Relaxed surfaces of Cd3Sb2O8 (C2/c)

Miller indices refer to the conventional cell with roughly a = 20.0 Å, b = 6.2 Å, c = 5.4 Å, beta = 91.1°. A slab's termination, or an adsorbate's site, needn't be the most stable one. Unless it was free, the lattice is the bulk crystal's, which may come from another functional.

A (100) slab (12 Cd, 32 O and 8 Sb atoms), relaxed in r2SCAN:
52
Lattice="5.4558 0 0 0 6.3907 0 0 0 32.0554" pbc="T T F"
O 4.547 1.149 7.444
O 1.819 5.242 7.444
O 2.214 2.625 7.773
O 4.942 3.766 7.773
Cd 1.153 0.789 7.888
Cd 3.881 5.602 7.888
Sb 3.914 2.373 8.818
Sb 1.186 4.018 8.818
O 3.146 0.86 9.806
O 0.251 2.481 9.81
O 2.979 3.909 9.81
O 0.418 5.531 9.806
Cd 1.367 0.906 11.185
Cd 4.094 5.485 11.185
O 4.987 0.873 12.452
O 2.466 2.498 12.514
O 5.194 3.892 12.514
O 2.259 5.518 12.452
Sb 4.255 2.339 13.422
Sb 1.527 4.052 13.422
O 0.47 2.674 14.574
O 3.198 3.717 14.574
O 3.71 1.142 14.918
O 0.982 5.248 14.918
Cd 1.543 0.904 15.161
Cd 4.271 5.486 15.161
Cd 4.089 2.291 16.895
Cd 1.361 4.1 16.895
O 1.923 2.053 17.137
O 4.651 4.338 17.137
O 5.163 0.521 17.481
O 2.435 5.87 17.481
Sb 1.378 0.857 18.634
Sb 4.106 5.534 18.634
O 3.167 0.697 19.542
O 0.439 5.694 19.542
O 0.646 2.323 19.603
O 3.374 4.068 19.603
Cd 4.266 2.29 20.87
Cd 1.538 4.101 20.87
O 5.382 0.714 22.246
O 2.487 2.335 22.249
O 5.214 4.055 22.249
O 2.654 5.677 22.246
Sb 1.719 0.823 23.238
Sb 4.447 5.568 23.238
Cd 4.48 2.406 24.167
Cd 1.752 3.984 24.167
O 3.419 0.571 24.282
O 0.691 5.82 24.282
O 1.086 2.046 24.611
O 3.814 4.344 24.611
